Relaxed crystal structures

Ti6SiN4 (Cmcm), relaxed in r2SCAN:
{"group": "Cmcm", "cell": {"a": 3.082, "b": 10.076, "c": 15.72}, "sites": [["Ti", "4a", 0, 0, 0], ["Ti", "4c", 0, 0.1411, 0.25], ["Ti", "8f", 0, 0.2768, 0.5818], ["Ti", "8f", 0, 0.4596, 0.1499], ["Si", "4c", 0, 0.8338, 0.25], ["N", "8f", 0, 0.0893, 0.1212], ["N", "8f", 0, 0.3616, 0.0384]]}

ScNi3Si2 (C2/m), relaxed in r2SCAN:
{"group": "C2/m", "cell": {"a": 14.938, "b": 3.65, "c": 9.024, "beta": 108.02}, "sites": [["Sc", "2a", 0, 0, 0], ["Sc", "4i", 0.1556, 0, 0.6962], ["Ni", "2d", 0, 0.5, 0.5], ["Ni", "4i", 0.0437, 0, 0.3369], ["Ni", "4i", 0.2159, 0, 0.3924], ["Ni", "4i", 0.3202, 0, 0.0308], ["Ni", "4i", 0.38, 0, 0.8015], ["Si", "4i", 0.199, 0, 0.133], ["Si", "4i", 0.3616, 0, 0.5461], ["Si", "4i", 0.463, 0, 0.2203]]}

ScNi3Si2 (P6/mmm), relaxed in r2SCAN:
{"group": "P6/mmm", "cell": {"a": 4.966, "c": 3.612}, "sites": [["Sc", "1a", 0, 0, 0], ["Ni", "3g", 0.5, 0, 0.5], ["Si", "2c", "1/3", "2/3", 0]]}

MgNi2Si2 (Cmcm), relaxed in r2SCAN:
{"group": "Cmcm", "cell": {"a": 6.333, "b": 5.116, "c": 8.611}, "sites": [["Mg", "4c", 0, 0.2021, 0.25], ["Ni", "8e", 0.2061, 0, 0], ["Si", "8f", 0, 0.3126, 0.6061]]}

MgNi2Si2 (I4/mmm), relaxed in r2SCAN:
{"group": "I4/mmm", "cell": {"a": 3.812, "c": 9.521}, "sites": [["Mg", "2a", 0, 0, 0], ["Ni", "4d", 0, 0.5, 0.25], ["Si", "4e", 0, 0, 0.378]]}

Ca2Cu2Si (Immm), relaxed in r2SCAN:
{"group": "Immm", "cell": {"a": 4.199, "b": 5.224, "c": 8.913}, "sites": [["Ca", "4i", 0, 0, 0.308], ["Cu", "4g", 0, 0.2471, 0], ["Si", "2b", 0, 0.5, 0.5]]}
